Relaxed structures: Im-3m Nb(110) on Pnma Cd2GeAs4(001)

14 cells of Nb(110) on 2 of Cd2GeAs4(001), with [3-31] along [100]; the film is strained by +3.9% and −3.9% in the plane and −0.2% along its normal. The learned potential PET-MAD placed the film on the substrate, for up to three pairs of terminations. DFT then relaxed up to 6 Å on each side of the interface, with the rest of the substrate held and the rest of the film rigid, and the same atoms of each slab alone.

The interface (As64Cd32Ge16Nb70), relaxed in r2SCAN+rVV10:
182
Lattice="7.2303 0 0 0 14.8329 0 0 0 48" pbc="T T F"
As 0.278 3.783 6.658
As 0.272 7.347 6.655
As 0.278 11.199 6.658
As 0.272 14.764 6.655
Cd 2.626 0.001 7.791
Cd 2.626 3.703 7.801
Cd 2.626 7.417 7.791
Cd 2.626 11.12 7.801
Ge 6.765 1.857 7.963
As 6.484 5.564 8.002
Ge 6.765 9.273 7.963
As 6.484 12.981 8.002
As 4.38 1.853 8.536
As 4.38 9.269 8.536
As 2.921 5.564 9.707
As 2.921 12.981 9.707
As 0.808 1.851 10.082
Ge 0.538 5.564 10.114
As 0.808 9.267 10.082
Ge 0.538 12.98 10.114
Cd 4.308 0.211 10.736
Cd 4.314 3.505 10.734
Cd 4.308 7.627 10.736
Cd 4.314 10.922 10.734
As 6.898 0.083 11.311
As 6.901 3.625 11.308
As 6.898 7.5 11.311
As 6.901 11.041 11.308
As 3.29 0.098 13.189
As 3.29 3.61 13.189
As 3.29 7.514 13.189
As 3.29 11.027 13.189
Cd 0.666 0.19 13.762
Cd 0.666 3.518 13.762
Cd 0.666 7.607 13.762
Cd 0.666 10.934 13.762
As 4.443 1.854 14.436
Ge 4.191 5.562 14.365
As 4.443 9.271 14.436
Ge 4.191 12.979 14.365
As 6.555 5.562 14.904
As 6.555 12.979 14.904
As 0.675 1.854 15.93
As 0.675 9.271 15.93
As 2.787 5.562 16.398
As 2.787 12.979 16.398
Ge 3.039 1.854 16.47
Ge 3.039 9.271 16.47
Cd 6.564 3.898 17.073
Cd 6.564 7.226 17.073
Cd 6.564 11.315 17.073
Cd 6.564 14.643 17.073
As 3.94 3.806 17.645
As 3.94 7.318 17.645
As 3.94 11.223 17.645
As 3.94 14.735 17.645
As 0.325 3.806 19.554
As 0.325 7.318 19.554
As 0.325 11.223 19.554
As 0.325 14.735 19.554
Cd 2.949 3.898 20.127
Cd 2.949 7.226 20.127
Cd 2.949 11.315 20.127
Cd 2.949 14.643 20.127
Ge 6.654 1.854 20.73
Ge 6.654 9.271 20.73
As 6.402 5.562 20.801
As 6.402 12.979 20.801
As 4.29 1.854 21.269
As 4.29 9.271 21.269
As 2.94 5.562 22.295
As 2.94 12.979 22.295
As 0.828 1.854 22.764
Ge 0.576 5.562 22.834
As 0.828 9.271 22.764
Ge 0.576 12.979 22.834
Cd 4.281 0.19 23.438
Cd 4.281 3.518 23.438
Cd 4.281 7.607 23.438
Cd 4.281 10.934 23.438
As 6.905 0.098 24.01
As 6.905 3.61 24.01
As 6.905 7.514 24.01
As 6.905 11.027 24.01
As 3.354 0.174 25.891
As 3.375 3.646 25.931
As 3.41 7.499 26.041
As 3.449 10.997 26.073
Cd 0.796 7.47 26.428
Cd 0.823 11.192 26.369
Cd 0.711 0.308 26.495
Cd 0.772 3.573 26.484
As 4.621 1.896 27.048
Ge 4.212 13.069 27.115
Ge 4.01 5.547 27.461
As 6.506 5.487 27.51
As 4.33 9.207 27.525
As 6.606 13.107 27.571
As 0.587 9.396 28.33
Ge 2.699 1.775 28.669
As 2.682 13.265 29.104
Ge 2.676 9.135 29.593
Cd 6.836 7.473 29.717
Cd 6.223 4.287 29.804
Cd 6.565 11.118 29.843
Cd 7.088 14.023 29.954
As 4.105 0.154 30.191
As 3.695 11.354 30.2
As 0.178 1.914 30.33
As 1.61 5.516 30.266
As 4.299 6.685 30.335
As 3.612 3.292 30.425
Nb 1.289 3.822 32.208
Nb 1.918 7.173 32.203
Nb 2.905 13.342 32.162
Nb 5.893 2.829 32.323
Nb 3.934 5.002 32.265
Nb 6.57 6.028 32.258
Nb 4.563 8.286 32.307
Nb 7.11 9.244 32.264
Nb 2.39 10.235 32.255
Nb 0.81 0.611 32.413
Nb 3.32 1.649 32.362
Nb 5.106 11.354 32.372
Nb 0.403 12.354 32.412
Nb 5.471 14.43 32.387
Nb 3.168 0.15 34.634
Nb 1.085 2.333 34.614
Nb 3.655 3.375 34.623
Nb 6.246 4.43 34.593
Nb 1.61 5.497 34.56
Nb 4.209 6.551 34.572
Nb 6.806 7.588 34.581
Nb 2.143 8.643 34.596
Nb 4.759 9.692 34.638
Nb 0.111 10.744 34.641
Nb 2.676 11.804 34.614
Nb 5.75 1.25 34.654
Nb 5.261 12.882 34.658
Nb 0.607 13.932 34.677
Nb 0.855 0.703 36.926
Nb 3.437 1.762 36.926
Nb 6.02 2.822 36.926
Nb 1.372 3.881 36.926
Nb 3.954 4.941 36.926
Nb 6.536 6 36.926
Nb 1.888 7.06 36.926
Nb 4.47 8.119 36.926
Nb 7.053 9.179 36.926
Nb 2.404 10.238 36.926
Nb 4.987 11.298 36.926
Nb 0.339 12.357 36.926
Nb 2.921 13.417 36.926
Nb 5.503 14.476 36.926
Nb 3.178 0.172 39.262
Nb 5.76 1.231 39.262
Nb 1.112 2.291 39.262
Nb 3.695 3.35 39.262
Nb 6.277 4.41 39.262
Nb 1.629 5.469 39.262
Nb 4.211 6.528 39.262
Nb 6.793 7.588 39.262
Nb 2.145 8.647 39.262
Nb 4.728 9.707 39.262
Nb 0.08 10.766 39.262
Nb 2.662 11.826 39.262
Nb 5.244 12.885 39.262
Nb 0.596 13.945 39.262
Nb 0.852 0.698 41.481
Nb 3.435 1.758 41.481
Nb 6.017 2.817 41.481
Nb 1.369 3.877 41.481
Nb 3.951 4.936 41.481
Nb 6.533 5.996 41.481
Nb 1.885 7.055 41.481
Nb 4.468 8.115 41.481
Nb 7.05 9.174 41.481
Nb 2.402 10.234 41.481
Nb 4.984 11.293 41.481
Nb 0.336 12.353 41.481
Nb 2.918 13.412 41.481
Nb 5.5 14.472 41.481

The strained slab of Im-3m Nb(110) alone (Nb70), relaxed in r2SCAN+rVV10:
70
Lattice="7.2303 0 0 0 14.8329 0 0 0 22.4" pbc="T T F"
Nb 0.854 0.713 6.645
Nb 3.437 1.768 6.641
Nb 6.017 2.828 6.646
Nb 1.371 3.886 6.644
Nb 3.951 4.947 6.645
Nb 6.534 6.006 6.644
Nb 1.884 7.065 6.646
Nb 4.467 8.124 6.65
Nb 7.053 9.185 6.645
Nb 2.399 10.245 6.644
Nb 4.985 11.303 6.647
Nb 0.337 12.364 6.644
Nb 2.919 13.424 6.645
Nb 5.501 14.482 6.643
Nb 3.179 0.186 8.869
Nb 5.761 1.246 8.868
Nb 1.114 2.305 8.869
Nb 3.695 3.364 8.869
Nb 6.277 4.424 8.87
Nb 1.629 5.483 8.87
Nb 4.211 6.542 8.871
Nb 6.793 7.602 8.87
Nb 2.145 8.661 8.87
Nb 4.727 9.721 8.869
Nb 0.08 10.78 8.868
Nb 2.662 11.84 8.869
Nb 5.245 12.9 8.868
Nb 0.597 13.959 8.868
Nb 0.856 0.72 11.204
Nb 3.438 1.78 11.204
Nb 6.02 2.839 11.204
Nb 1.372 3.899 11.204
Nb 3.955 4.958 11.204
Nb 6.537 6.018 11.204
Nb 1.889 7.077 11.204
Nb 4.471 8.137 11.204
Nb 7.053 9.196 11.204
Nb 2.405 10.256 11.204
Nb 4.987 11.315 11.204
Nb 0.339 12.375 11.204
Nb 2.922 13.434 11.204
Nb 5.504 14.494 11.204
Nb 3.179 0.189 13.539
Nb 5.761 1.249 13.539
Nb 1.113 2.308 13.539
Nb 3.695 3.368 13.539
Nb 6.278 4.427 13.539
Nb 1.63 5.486 13.539
Nb 4.212 6.546 13.539
Nb 6.794 7.605 13.539
Nb 2.146 8.665 13.539
Nb 4.728 9.724 13.539
Nb 0.08 10.784 13.539
Nb 2.663 11.843 13.539
Nb 5.245 12.903 13.539
Nb 0.597 13.962 13.539
Nb 0.853 0.716 15.759
Nb 3.435 1.775 15.759
Nb 6.018 2.835 15.759
Nb 1.37 3.894 15.759
Nb 3.952 4.954 15.759
Nb 6.534 6.013 15.759
Nb 1.886 7.073 15.759
Nb 4.468 8.132 15.759
Nb 7.05 9.192 15.759
Nb 2.402 10.251 15.759
Nb 4.985 11.311 15.759
Nb 0.337 12.37 15.759
Nb 2.919 13.43 15.759
Nb 5.501 14.489 15.759
